Relaxed structures from a DFT study of interstitial H near the interface of HfO2 on Si(001)

They can include metastable forms and reference structures, such as a clean host or a free molecule. Learned potentials proposed many of the starting structures, and made any amorphous part.

A periodic cell (H9Hf78O180Si208, charge +1), relaxed in HSE06:
475
Lattice="10.8885 10.8885 0 -10.8885 10.8885 0 -0.3885 -0.5417 31.6355" pbc="T T T"
O 1.336 9.352 0.177
O 1.333 20.239 0.183
O 1.187 4.134 0.294
O 1.187 15.023 0.297
Si -3.254 8.384 0.391
Si 7.634 8.386 0.393
Si 0.165 10.479 0.403
Si -5.529 10.706 0.441
Si 5.359 10.708 0.443
Si 0.167 21.37 0.414
Si 2.408 3.071 0.548
Si 2.407 13.959 0.552
Si -0.016 5.183 0.659
Si 2.391 8.22 0.707
Si -5.056 15.855 0.728
Si 5.831 15.855 0.737
Si -0.017 16.07 0.665
Si 2.39 19.107 0.712
Si -3.447 14.067 0.758
Si 7.44 14.066 0.762
Si 1.24 1.312 1.686
Si -1.561 9.479 1.692
Si 9.326 9.479 1.698
Si 1.237 12.198 1.683
Si -1.583 4.026 1.932
Si 3.975 4.1 1.931
Si -4.192 6.793 1.899
Si 6.696 6.792 1.897
Si -6.961 9.499 1.893
Si 3.927 9.499 1.893
Si -4.357 12.221 1.854
Si 6.532 12.22 1.858
Si -1.584 14.913 1.935
Si 3.973 14.987 1.936
Si 1.139 6.742 1.977
Si 1.138 17.629 1.982
Si -2.874 10.865 3.117
Si 8.015 10.865 3.121
Si -0.158 2.602 3.151
Si -5.603 8.12 3.238
Si 5.285 8.119 3.236
Si -0.264 8.151 3.205
Si -8.338 10.904 3.188
Si 2.548 10.904 3.186
Si -0.158 13.488 3.152
Si -0.265 19.039 3.209
Si 2.589 5.438 3.278
Si -2.838 5.47 3.299
Si -5.673 13.544 3.29
Si 5.215 13.543 3.293
Si 2.588 16.326 3.283
Si -2.839 16.358 3.3
Si 1.194 4.012 4.532
Si -4.219 9.511 4.53
Si 1.155 9.519 4.52
Si 6.667 9.51 4.531
Si -1.531 12.187 4.543
Si 9.358 12.189 4.544
Si 1.193 14.899 4.535
Si 1.156 20.408 4.522
Si 3.913 6.801 4.628
Si -7.014 12.203 4.637
Si 3.872 12.202 4.637
Si -4.26 14.948 4.574
Si 6.63 14.949 4.574
Si 3.914 17.69 4.63
Si -1.507 6.803 4.659
Si -1.508 17.689 4.662
Si -0.129 5.395 5.929
Si 2.517 8.166 5.921
Si -5.594 10.841 5.922
Si -0.189 10.845 5.928
Si 5.292 10.84 5.922
Si 10.7 10.847 5.928
Si -2.883 13.572 5.907
Si 8.006 13.574 5.907
Si -0.129 16.281 5.933
Si 2.518 19.054 5.923
Si 2.523 2.694 5.959
Si 5.27 5.41 5.955
Si -2.902 8.166 5.95
Si 7.984 8.165 5.952
Si 2.523 13.581 5.962
Si 5.272 16.299 5.955
Si 1.162 1.327 7.289
Si -1.519 4.047 7.264
Si 3.901 4.052 7.313
Si -4.255 6.79 7.289
Si 1.204 6.769 7.304
Si 6.63 6.789 7.291
Si -6.976 9.496 7.273
Si -1.537 9.499 7.316
Si 3.909 9.495 7.272
Si 9.351 9.501 7.316
Si -4.246 12.214 7.286
Si 1.161 12.213 7.29
Si 6.642 12.215 7.284
Si -1.52 14.932 7.268
Si 3.903 14.939 7.313
Si 1.205 17.657 7.305
Si -0.179 2.698 8.647
Si -2.873 5.423 8.611
Si -5.633 8.13 8.644
Si 5.251 8.129 8.645
Si -8.337 10.861 8.616
Si 2.549 10.858 8.619
Si -2.876 16.31 8.611
Si 2.557 5.417 8.686
Si -0.177 8.123 8.661
Si -2.899 10.858 8.676
Si 7.989 10.862 8.674
Si -5.612 13.57 8.655
Si -0.18 13.58 8.651
Si 5.278 13.57 8.656
Si 2.56 16.304 8.687
Si -0.177 19.014 8.659
Si -1.529 1.351 10.012
Si 1.178 4.041 10.028
Si -4.23 4.079 9.97
Si -1.534 6.75 10.017
Si -6.951 6.772 10.038
Si 3.931 6.772 10.038
Si -9.676 9.499 9.981
Si -4.286 9.486 10.016
Si 1.211 9.494 9.985
Si 6.599 9.489 10.011
Si -7.002 12.206 9.999
Si -1.528 12.229 10.018
Si 3.886 12.206 9.999
Si 1.18 14.928 10.027
Si -4.233 14.965 9.97
Si -1.535 17.64 10.012
Si -0.133 -0.01 11.331
Si -2.873 2.751 11.344
Si 7.945 8.086 11.346
Si -0.134 10.864 11.342
Si -2.874 13.634 11.34
Si 2.542 2.671 11.385
Si -5.579 5.391 11.378
Si -0.168 5.405 11.401
Si 5.302 5.39 11.375
Si -8.327 8.148 11.358
Si -2.941 8.082 11.355
Si 2.557 8.146 11.367
Si -5.664 10.848 11.372
Si 5.224 10.849 11.372
Si 2.541 13.557 11.385
Si -0.167 16.296 11.394
Si -1.532 9.471 12.593
Si 9.352 9.489 12.571
Si -4.309 12.309 12.615
Si 6.576 12.315 12.613
Si 3.933 4.022 12.715
Si 1.239 6.759 12.723
Si 3.933 14.913 12.71
Si 1.241 17.654 12.711
Si 1.194 1.322 12.783
Si -1.523 4.059 12.792
Si -4.255 6.724 12.804
Si 6.626 6.727 12.79
Si -7.007 9.481 12.778
Si 3.881 9.483 12.781
Si 1.194 12.204 12.784
Si -1.522 14.945 12.778
Si -2.903 10.923 13.794
Si 7.984 10.93 13.788
Si -0.199 19.035 13.939
Si -0.2 8.121 13.974
Si 2.642 5.401 14.092
Si -5.669 8.08 14.127
Si 5.222 8.081 14.127
Si -5.618 13.577 14.122
Si 5.266 13.581 14.12
Si 2.64 16.294 14.079
Si -0.125 2.724 14.164
Si -2.881 5.37 14.214
Si -8.35 10.852 14.18
Si 2.542 10.853 14.187
Si -0.127 13.611 14.153
Si -2.887 16.259 14.186
Si -4.209 9.585 15.138
Si 6.677 9.596 15.134
Si -1.653 1.319 15.278
Si -1.646 12.203 15.277
Si -9.776 9.418 15.412
Si 1.121 9.41 15.421
Si -1.42 17.658 15.388
Si 1.308 4.088 15.524
Si -1.406 6.742 15.455
Si -6.924 12.177 15.544
Si 1.301 14.982 15.502
Si -4.302 4.025 15.587
Si -6.972 6.718 15.612
Si 3.928 6.713 15.616
Si 3.96 12.194 15.55
Si -4.286 14.912 15.577
Si -2.775 8.344 16.426
Si 8.114 8.35 16.412
Si -0.564 10.599 16.542
Si 10.315 10.6 16.543
Si 2 7.615 16.649
Si 1.979 18.502 16.631
Si -5.331 10.87 16.736
Si 5.557 10.882 16.733
Si 0.325 16.754 16.702
Si 0.367 5.849 16.78
Si -3.205 13.176 16.753
Si 7.679 13.184 16.756
Si 2.928 2.952 16.873
Si 2.907 13.859 16.874
Si 5.158 5.2 17.083
Si 5.133 16.095 17.088
O -1.717 9.495 17.19
O 9.171 9.492 17.194
O -3.913 7.671 17.328
O 6.989 7.657 17.317
O -4.253 11.999 17.298
O 6.641 12 17.305
O 4.064 3.995 17.538
O 4.025 14.91 17.556
H -2.508 2.836 17.945
H -2.511 13.716 17.947
O -0.313 0.431 18.006
H 2.217 8.056 18.044
O -5.885 9.912 17.968
O 5.015 9.91 17.958
O -0.299 11.313 18.005
H 2.182 18.935 18.032
O -0.047 16.314 18.211
O 2.37 2.355 18.298
O 0.118 5.393 18.328
O 2.339 13.226 18.27
O -5.174 5.768 18.516
O 5.732 5.757 18.515
Hf -4.918 8.003 19.025
Hf 5.981 8.018 19.005
Hf -1.662 10.24 19.285
Hf 9.212 10.243 19.298
Hf 0.968 1.417 19.435
O -3.176 8.99 19.411
O 7.709 8.99 19.406
Hf 0.987 12.303 19.442
H 1.85 4.78 19.508
O -9.214 10.332 19.528
O 1.682 10.324 19.532
O -6.99 7.908 19.575
O 3.926 7.945 19.573
Hf -7.219 10 19.695
Hf 3.691 10.05 19.699
O -0.335 2.869 19.778
O -2.344 6.157 19.793
O -0.329 13.738 19.783
O -2.805 11.786 19.886
O 8.08 11.799 19.899
O 4.323 11.99 19.931
O -2.328 17.045 19.863
Hf -0.831 4.882 20.028
O -6.548 11.958 19.955
O 5.959 13.921 20.047
Hf -0.788 15.756 19.958
O -4.926 13.898 20.062
O 2.566 4.726 20.153
Hf -6.907 14.02 20.163
Hf 3.917 14.088 20.202
O -0.775 8.758 20.281
O -0.796 19.66 20.313
Hf -4.084 4.969 20.441
O 2.469 15.482 20.485
Hf -4.071 15.867 20.452
O -5.418 9.727 20.633
O 5.493 9.784 20.633
O -2.402 14.674 20.647
O -2.407 3.785 20.685
O -4.372 7.134 20.737
O 6.495 7.136 20.726
O -0.4 0.401 20.763
O -0.403 11.277 20.762
Hf -4.624 11.733 20.801
Hf 6.236 11.839 20.777
O 2.053 2.066 21.026
O 2.078 12.892 21.049
O 4.802 15.967 21.047
O 4.779 5.074 21.055
Hf -2.502 7.859 21.149
Hf 3.32 17.519 21.136
Hf 3.393 6.731 21.157
Hf -2.529 18.751 21.173
Hf -1.678 2.013 21.388
Hf -1.682 12.91 21.372
O 0.461 5.232 21.5
Hf -10.048 9.593 21.471
Hf 0.854 9.604 21.459
O 0.327 16.178 21.541
O 1.531 7.666 21.551
O -7.959 10.09 21.618
O 2.942 10.1 21.623
O 1.508 18.551 21.572
O -3.286 9.909 21.881
O 7.638 9.892 21.893
O -3.575 12.808 22.198
O 7.323 12.836 22.204
O -6.964 13.849 22.213
O 4.023 13.8 22.232
O -1.698 6.312 22.336
O -6.475 7.674 22.33
Hf 1.65 14.717 22.282
Hf 1.685 3.765 22.377
O 4.439 7.733 22.367
O -1.756 17.268 22.426
O -3.996 4.958 22.489
O -4.001 15.847 22.497
O -0.213 2.828 22.578
O 5.242 11.402 22.65
O -0.231 13.723 22.555
O -5.673 11.379 22.653
Hf 3.19 11.78 22.739
O -0.704 8.723 22.816
Hf -5.183 9.096 22.763
Hf 5.726 9.189 22.771
Hf -7.713 11.733 22.76
O 3.001 5.463 22.878
O 3.026 16.348 22.93
O -0.681 19.648 22.864
Hf 0.192 6.761 22.967
Hf 0.156 17.669 23.002
O -3.436 7.951 23.208
O 7.418 7.98 23.249
O -9.797 10.679 23.243
Hf 5.005 15.444 23.221
Hf -5.89 15.458 23.213
O 1.074 10.653 23.256
O -1.642 11.651 23.386
O 9.237 11.653 23.392
O 2.029 2.247 23.715
Hf -2.257 9.763 23.701
Hf 8.629 9.755 23.727
O 2.03 13.163 23.669
Hf -3.028 6.007 24.001
Hf -3.048 16.911 24.028
Hf 0.183 1.468 24.112
O 0.874 5.034 24.056
Hf -4.12 12.375 24.112
Hf 0.207 12.383 24.087
Hf 6.781 12.397 24.115
O 0.862 15.949 24.062
O 1.633 7.744 24.318
O 1.635 18.635 24.345
O -4.196 10.354 24.398
O 6.691 10.374 24.408
O -5.01 14.106 24.367
O 5.936 14.136 24.399
O -5.119 5.996 24.512
O 5.733 6.004 24.516
O -7.578 10.636 24.498
O 3.317 10.66 24.488
O -0.946 6.647 24.799
O -5.893 8.592 24.759
O 4.992 8.619 24.771
O -0.955 17.552 24.844
Hf 2.615 6.027 24.947
Hf 2.61 16.9 24.955
O 3.649 4.278 25.053
O 3.673 15.165 25.082
O -2.333 4.421 25.219
O -2.344 15.315 25.229
Hf -9.226 9.577 25.288
Hf 1.667 9.601 25.255
O 0.253 2.863 25.548
O 0.25 13.76 25.542
O -5.736 12.206 25.635
O 5.155 12.227 25.63
O -2.015 9.625 25.687
O 8.864 9.623 25.715
Hf -0.366 4.809 25.77
O -3.209 7.06 25.813
O -10.16 11.29 25.794
O 0.749 11.31 25.786
O -2.902 12.417 25.763
O 8.001 12.415 25.771
Hf -0.367 15.705 25.777
O -3.227 17.946 25.841
Hf -6.105 10.262 25.918
Hf 4.777 10.285 25.92
Hf -5.183 7.249 26.102
Hf 5.691 7.276 26.106
Hf -6.485 13.909 26.357
Hf 4.407 13.912 26.388
O 1.422 5.696 26.535
O -7.212 6.845 26.48
O 3.669 6.854 26.476
Hf -1.451 7.783 26.549
O 1.422 16.571 26.555
Hf -1.467 18.668 26.583
O 0.362 8.729 26.703
O 0.353 19.611 26.731
O -7.833 9.499 26.794
O 3.053 9.516 26.785
Hf -3.061 3.29 26.882
O -4.919 4.184 26.907
Hf -3.057 14.177 26.889
O -4.925 15.058 26.89
O -4.65 9.187 27.048
O 6.234 9.201 27.06
O 2.543 2.703 27.327
Hf -2.853 10.75 27.316
Hf 8.033 10.754 27.335
O 2.542 13.594 27.339
Hf 0.508 1.833 27.371
O -1.081 3.404 27.366
Hf 0.51 12.726 27.361
O -1.079 14.293 27.371
O -0.976 6.003 27.497
O -0.98 16.891 27.519
O -1.044 0.509 27.872
O -1.045 11.395 27.854
O -6.367 11.179 27.963
O 4.515 11.198 27.965
O -3.75 12.576 28.04
O 7.131 12.583 28.043
O -4.744 6.726 28.113
Hf 2.369 6.681 28.122
O 6.127 6.731 28.117
Hf 2.378 17.568 28.128
O -1.957 8.909 28.191
O 8.926 8.917 28.219
O -9.433 11.115 28.552
O 1.45 11.117 28.55
O 3.706 5.281 28.656
Hf -0.054 9.733 28.689
O -3.052 15.21 28.747
O 3.711 16.172 28.669
Hf -0.053 20.622 28.706
O -3.039 4.325 28.75
Hf -7.752 9.935 28.835
Hf 3.131 9.941 28.82
O -6.128 13.825 28.768
O 4.762 13.833 28.774
Hf -5.01 4.882 28.9
Hf -5.02 15.768 28.889
Hf -0.755 4.645 29.025
O -9.237 8.47 28.997
O 1.646 8.469 28.983
Hf -0.746 15.53 29.035
O 0.57 2.99 29.082
O 0.57 13.877 29.086
Hf 2.546 3.618 29.151
O 1.239 5.373 29.171
O -6.523 8.411 29.222
O 4.359 8.422 29.226
Hf -4.537 8.472 29.186
Hf 6.346 8.476 29.193
O -3.935 10.425 29.183
O 6.947 10.434 29.196
Hf 2.543 14.509 29.162
O 1.243 16.263 29.186
Hf -5.224 12.043 29.282
Hf 5.661 12.048 29.293
O -3.41 7.365 30.498
O 7.478 7.369 30.5
O -0.656 10.239 30.516
O 10.236 10.249 30.53
O -6.45 10.839 30.647
O 4.44 10.847 30.654
O -5.512 4.847 30.811
O -8.104 13.331 30.751
O 2.786 13.331 30.757
O -5.516 15.734 30.802
O -1.086 5.117 30.915
H -3.626 13.185 30.913
H 7.257 13.187 30.916
O -1.091 16.003 30.921
H 2.654 7.005 31.186
H 2.653 17.893 31.191
O -4.808 9.014 31.589
O 6.078 9.014 31.592

A periodic cell (H9Hf78O180Si208, net moment 1 μB), relaxed in HSE06:
475
Lattice="10.8885 10.8885 0 -10.8885 10.8885 0 -0.3885 -0.5417 31.6355" pbc="T T T"
O 1.326 9.356 0.18
O 1.324 20.251 0.183
O 1.177 4.139 0.303
O 1.175 15.029 0.308
Si -3.258 8.393 0.397
Si 7.636 8.396 0.408
Si 0.159 10.487 0.4
Si -5.533 10.714 0.443
Si 5.366 10.722 0.443
Si 0.157 21.381 0.411
Si 2.398 3.077 0.555
Si 2.397 13.966 0.56
Si -0.025 5.192 0.658
Si 2.387 8.228 0.706
Si -5.065 15.865 0.74
Si 5.828 15.862 0.736
Si -0.027 16.08 0.667
Si 2.38 19.119 0.708
Si -3.456 14.077 0.764
Si 7.438 14.076 0.766
Si 1.227 1.322 1.687
Si -1.568 9.491 1.693
Si 9.323 9.492 1.704
Si 1.226 12.206 1.683
Si -1.591 4.041 1.936
Si 3.963 4.111 1.935
Si -4.202 6.803 1.898
Si 6.686 6.803 1.904
Si -6.972 9.512 1.888
Si 3.922 9.514 1.885
Si -4.367 12.231 1.856
Si 6.527 12.233 1.862
Si -1.596 14.926 1.937
Si 3.965 15 1.933
Si 1.129 6.753 1.973
Si 1.126 17.643 1.975
Si -0.169 2.613 3.149
Si -2.884 10.877 3.113
Si 8.007 10.878 3.121
Si -0.17 13.499 3.148
Si -5.616 8.134 3.228
Si 5.272 8.134 3.234
Si -0.273 8.162 3.202
Si -8.349 10.914 3.184
Si 2.54 10.914 3.181
Si -0.272 19.05 3.207
Si -2.849 5.483 3.299
Si 2.577 5.45 3.277
Si -5.684 13.555 3.29
Si 5.206 13.557 3.289
Si 2.576 16.339 3.271
Si -2.85 16.369 3.302
Si 1.18 4.025 4.529
Si -4.235 9.525 4.521
Si 1.143 9.533 4.515
Si 6.655 9.525 4.526
Si -1.546 12.202 4.537
Si 9.346 12.203 4.54
Si 1.18 14.914 4.524
Si 1.144 20.421 4.516
Si 3.899 6.817 4.624
Si -7.029 12.215 4.631
Si 3.86 12.217 4.63
Si -4.274 14.961 4.571
Si 6.615 14.964 4.568
Si 3.895 17.709 4.612
Si -1.521 6.818 4.655
Si -1.52 17.704 4.657
Si -0.145 5.407 5.922
Si 5.255 5.424 5.948
Si -2.922 8.181 5.941
Si 2.502 8.18 5.915
Si 7.972 8.18 5.945
Si -5.61 10.853 5.913
Si -0.205 10.861 5.917
Si 5.279 10.856 5.913
Si 10.686 10.859 5.918
Si -2.898 13.586 5.9
Si 2.508 13.598 5.949
Si 7.99 13.588 5.897
Si -0.141 16.296 5.922
Si 5.247 16.32 5.932
Si 2.503 19.067 5.912
Si 2.508 2.705 5.953
Si 1.144 1.338 7.279
Si -1.539 4.06 7.253
Si 3.884 4.066 7.303
Si -4.288 6.806 7.268
Si 1.185 6.784 7.293
Si 6.616 6.805 7.279
Si -6.996 9.508 7.26
Si -1.558 9.519 7.302
Si 3.894 9.513 7.26
Si 9.337 9.518 7.306
Si -4.264 12.229 7.275
Si 1.142 12.234 7.275
Si 6.626 12.233 7.273
Si -1.535 14.949 7.255
Si 3.882 14.968 7.293
Si 1.189 17.675 7.294
Si -0.199 2.707 8.633
Si -2.914 5.435 8.579
Si -5.658 8.144 8.633
Si -0.203 8.14 8.64
Si 5.237 8.147 8.628
Si -8.358 10.868 8.603
Si 2.53 10.882 8.598
Si -5.631 13.582 8.642
Si -0.197 13.6 8.637
Si 5.261 13.605 8.626
Si -2.889 16.327 8.597
Si -0.191 19.03 8.648
Si 2.536 5.429 8.672
Si -2.919 10.876 8.665
Si 7.974 10.878 8.661
Si 2.538 16.323 8.676
Si -4.247 14.98 9.95
Si -1.545 1.362 10.004
Si -4.247 4.092 9.96
Si 1.152 4.054 10.007
Si -6.976 6.788 10.028
Si -1.588 6.769 9.969
Si 3.911 6.791 10.014
Si -9.696 9.512 9.977
Si -4.314 9.505 10.001
Si 1.187 9.517 9.956
Si 6.58 9.511 9.994
Si -7.024 12.213 9.978
Si -1.548 12.253 10.001
Si 3.863 12.254 9.955
Si 1.154 14.951 10.016
Si -1.55 17.659 9.999
Si -0.153 0.001 11.329
Si -2.886 2.761 11.337
Si -0.238 5.42 11.333
Si 5.285 5.406 11.344
Si -2.97 8.101 11.332
Si 7.93 8.106 11.327
Si 2.534 8.169 11.328
Si -0.154 10.889 11.317
Si 5.206 10.911 11.313
Si -2.894 13.654 11.329
Si 2.515 2.672 11.355
Si -5.602 5.407 11.361
Si -8.352 8.16 11.358
Si -5.689 10.863 11.361
Si 2.521 13.583 11.365
Si -0.194 16.314 11.39
Si 1.161 6.779 12.623
Si -1.56 9.5 12.559
Si 9.332 9.499 12.572
Si -4.331 12.327 12.598
Si 6.565 12.323 12.605
Si 3.92 4.018 12.661
Si 3.852 9.56 12.693
Si 3.917 14.928 12.696
Si 1.216 17.663 12.713
Si 1.175 1.336 12.778
Si -1.535 4.071 12.776
Si -4.28 6.74 12.781
Si 6.611 6.742 12.759
Si -7.029 9.495 12.773
Si 1.17 12.233 12.76
Si -1.556 14.967 12.778
Si -2.927 10.941 13.781
Si 7.969 10.938 13.799
Si 2.538 5.391 13.924
Si -0.223 8.153 13.922
Si -0.229 19.038 13.945
Si 5.217 8.188 13.99
Si -5.687 8.092 14.118
Si -5.648 13.586 14.101
Si -0.15 13.631 14.142
Si 5.254 13.595 14.103
Si 2.626 16.302 14.074
Si -0.126 2.747 14.167
Si -2.906 5.384 14.181
Si -8.373 10.863 14.177
Si 2.522 10.883 14.154
Si -2.925 16.282 14.194
Si -4.223 9.596 15.128
Si 6.654 9.602 15.146
Si 3.62 6.988 15.169
Si -1.657 1.332 15.282
Si -1.673 12.226 15.264
Si -1.432 6.775 15.385
Si -9.799 9.422 15.409
Si 1.065 9.472 15.377
Si -1.452 17.666 15.409
Si 1.344 4.124 15.497
Si -6.928 12.185 15.53
Si 3.944 12.208 15.525
Si 1.288 14.986 15.495
Si -4.311 4.037 15.568
Si -6.982 6.726 15.604
Si -4.316 14.896 15.564
Si 8.061 8.337 16.448
Si -2.784 8.358 16.412
Si -0.598 10.632 16.532
Si 10.293 10.595 16.549
Si 1.924 7.685 16.577
Si 1.968 18.509 16.625
Si 0.332 5.884 16.691
H 4.548 6.185 16.721
Si -5.341 10.873 16.731
Si 5.522 10.892 16.729
Si -3.221 13.179 16.739
Si 7.66 13.193 16.747
Si 0.317 16.756 16.699
Si 2.943 2.947 16.881
Si 2.901 13.86 16.866
Si 5.131 16.1 17.077
O -1.729 9.507 17.178
O 9.134 9.493 17.191
O -3.91 7.674 17.318
O -4.262 12.003 17.292
O 6.611 12.017 17.282
Si -5.588 15.898 17.313
O 6.946 7.644 17.369
O 4.02 14.917 17.527
O -6.784 14.771 17.692
H -2.538 2.846 17.942
H 2.375 8.046 17.939
H -2.531 13.734 17.93
O -0.302 0.395 18.016
O -5.89 9.91 17.955
O 4.981 9.931 17.951
O -0.295 11.309 18.003
H 2.179 18.934 18.026
O 2.262 2.257 18.179
O -0.013 5.427 18.2
O -0.02 16.298 18.208
O 2.36 13.204 18.26
O -5.163 5.76 18.501
O -4.925 16.437 18.683
Hf -4.907 8.001 19.028
Hf 6.028 7.993 19.121
Hf -1.646 10.222 19.298
Hf 9.249 10.222 19.312
O 7.765 8.949 19.443
O -3.158 8.974 19.409
Hf 1.02 12.269 19.444
Hf 1.005 1.387 19.453
O 1.696 10.279 19.52
O -6.972 7.901 19.579
O 3.958 7.853 19.578
O -9.199 10.295 19.55
Hf -7.19 10.013 19.713
Hf 3.697 9.983 19.692
O -0.304 2.834 19.78
O -2.296 6.139 19.849
O -0.286 13.704 19.782
Hf -0.76 4.851 19.948
O -2.778 11.772 19.904
O 8.091 11.765 19.883
O -6.532 11.96 19.949
O -2.242 17.026 19.922
O 4.334 11.935 19.956
O 5.976 13.889 20.037
Hf -0.724 15.723 19.971
O -4.866 13.864 20.147
Hf 3.947 14.05 20.217
O -0.765 8.739 20.301
Hf -6.891 14.057 20.272
O -0.734 19.632 20.303
Hf -4.049 4.95 20.44
O 2.534 4.566 20.5
O 2.495 15.444 20.493
Hf -3.985 15.818 20.541
O -2.372 3.77 20.632
O -5.386 9.725 20.627
O 5.525 9.707 20.595
O -4.358 7.111 20.721
O -2.321 14.643 20.697
O -0.393 0.375 20.778
O 6.578 7.113 20.814
O -0.368 11.249 20.766
Hf -4.609 11.775 20.809
Hf 6.254 11.785 20.773
O -8.773 12.878 21.048
O 4.827 15.941 21.05
O 4.861 5.049 21.12
O 2.109 12.859 21.056
Hf 3.357 17.508 21.144
Hf 3.36 6.601 21.157
Hf -2.496 7.839 21.162
Hf -2.435 18.73 21.217
Hf -1.667 2.009 21.367
Hf -1.637 12.867 21.404
O 0.363 5.263 21.528
Hf -10.014 9.57 21.477
Hf 0.876 9.569 21.472
O 1.54 7.634 21.572
O -7.931 10.077 21.638
O 2.963 10.059 21.617
O 0.369 16.162 21.561
O 1.539 18.53 21.599
O -3.254 9.891 21.893
O 7.646 9.87 21.908
O -3.529 12.788 22.239
O 7.329 12.819 22.177
O 4.06 13.768 22.242
Hf 1.674 3.804 22.286
O -6.444 7.668 22.328
O 4.439 7.672 22.335
O -6.841 13.769 22.292
Hf 1.69 14.693 22.296
O -1.726 6.351 22.414
O -3.969 4.947 22.484
O -1.729 17.221 22.475
O -0.214 2.814 22.553
O 5.266 11.338 22.634
O -0.182 13.701 22.565
O -3.957 15.782 22.591
O -5.639 11.354 22.663
Hf 3.219 11.74 22.731
O -0.674 8.734 22.847
Hf -5.168 9.111 22.765
Hf 5.735 9.095 22.763
Hf -7.685 11.746 22.76
O -0.706 19.605 22.837
O 3.047 5.443 22.947
O 3.06 16.327 22.941
Hf 0.179 6.761 22.993
Hf 0.183 17.644 23.025
O -3.45 7.955 23.232
Hf 5.041 15.417 23.222
O 7.451 7.962 23.295
O -9.814 10.631 23.271
O 1.12 10.639 23.259
Hf -5.867 15.424 23.27
O -1.581 11.624 23.39
O 9.226 11.657 23.412
O 2.036 2.249 23.674
Hf -2.243 9.753 23.712
Hf 8.635 9.751 23.738
O 2.076 13.138 23.68
Hf -3.026 6.006 24.017
Hf 0.211 1.475 24.091
O 0.88 5.043 24.06
Hf -4.121 12.368 24.134
Hf 0.254 12.362 24.099
Hf 6.812 12.377 24.096
O 0.893 15.928 24.081
Hf -3.027 16.894 24.067
O 1.651 7.732 24.343
O -4.18 10.348 24.424
O 6.696 10.36 24.437
O 6.013 14.133 24.387
O 1.649 18.613 24.364
O -5.123 5.986 24.516
O -7.575 10.624 24.503
O 3.341 10.63 24.486
O -4.958 14.111 24.477
O 5.749 5.995 24.552
O -0.932 6.649 24.837
O -5.888 8.583 24.764
O 5.007 8.589 24.765
O -0.926 17.537 24.875
Hf 2.623 6.005 24.96
Hf 2.642 16.879 24.962
O 3.669 4.26 25.102
O 3.7 15.134 25.095
O -2.319 4.418 25.224
Hf -9.222 9.577 25.279
Hf 1.694 9.581 25.261
O -2.313 15.301 25.255
O 0.266 2.856 25.542
O -5.747 12.186 25.631
O 5.156 12.231 25.596
O 0.277 13.743 25.556
O -2.003 9.609 25.705
O 8.88 9.603 25.724
Hf -0.352 4.8 25.772
O -3.204 7.046 25.836
O -10.146 11.292 25.795
O 0.774 11.291 25.801
O -2.883 12.398 25.771
O 8.01 12.399 25.777
Hf -0.34 15.688 25.794
Hf -6.104 10.247 25.92
Hf 4.819 10.278 25.892
O -3.215 17.921 25.89
Hf -5.176 7.243 26.104
Hf 5.697 7.261 26.127
Hf -6.462 13.892 26.386
Hf 4.404 13.882 26.412
O -7.197 6.833 26.495
O 3.673 6.842 26.498
O 1.428 5.665 26.555
Hf -1.441 7.771 26.566
O 1.448 16.55 26.567
Hf -1.452 18.654 26.597
O 0.377 8.717 26.726
O 0.363 19.609 26.746
O -7.828 9.486 26.8
O 3.089 9.5 26.781
Hf -3.058 3.282 26.864
O -4.921 4.166 26.911
Hf -3.05 14.167 26.886
O -4.913 15.059 26.927
O -4.643 9.176 27.059
O 6.248 9.193 27.065
O 2.55 2.687 27.342
Hf -2.842 10.737 27.32
Hf 8.044 10.751 27.329
Hf 0.516 1.826 27.361
O -1.078 3.387 27.363
Hf 0.518 12.711 27.372
O 2.545 13.581 27.356
O -1.072 14.273 27.38
O -0.966 5.991 27.514
O -0.954 16.876 27.536
O -1.034 0.497 27.871
O 4.533 11.208 27.946
O -1.032 11.38 27.861
O -6.361 11.175 27.965
O -3.75 12.567 28.039
O 7.138 12.581 28.039
O -4.741 6.718 28.119
Hf 2.362 6.656 28.128
O 6.13 6.726 28.142
Hf 2.381 17.558 28.135
O -1.945 8.902 28.208
O 8.93 8.904 28.233
O -9.428 11.106 28.561
O 1.465 11.106 28.559
O -3.033 4.316 28.746
O 3.707 5.271 28.675
Hf -0.038 9.72 28.693
O 3.715 16.167 28.682
Hf -0.046 20.615 28.708
Hf -7.75 9.928 28.828
Hf 3.153 9.931 28.795
O -6.121 13.817 28.789
O 4.764 13.83 28.789
O -3.034 15.201 28.76
Hf -5.002 4.873 28.896
Hf -5.007 15.764 28.905
Hf -0.76 4.625 29.025
O -9.231 8.46 29.009
O 1.673 8.459 28.99
Hf -0.749 15.514 29.042
O 0.569 2.976 29.085
O 0.574 13.865 29.098
Hf 2.544 3.606 29.158
O 1.238 5.357 29.192
O -6.513 8.413 29.24
Hf -4.532 8.466 29.183
Hf 6.379 8.479 29.196
O -3.927 10.419 29.193
O 6.965 10.437 29.2
Hf 2.544 14.507 29.172
O 1.249 16.253 29.202
O 4.402 8.452 29.262
Hf -5.218 12.033 29.284
Hf 5.671 12.044 29.287
O -3.408 7.372 30.509
O 7.492 7.373 30.522
O -0.657 10.246 30.516
O 10.225 10.258 30.53
O -6.448 10.846 30.653
O 4.459 10.872 30.661
O -5.503 4.851 30.811
O -8.11 13.328 30.766
O 2.781 13.335 30.772
O -5.518 15.742 30.817
O -1.099 5.116 30.914
H -3.632 13.2 30.921
H 7.266 13.2 30.924
O -1.1 16.009 30.925
H 2.65 7.01 31.188
H 2.645 17.901 31.19
O -4.809 9.023 31.607
O 6.093 9.031 31.611
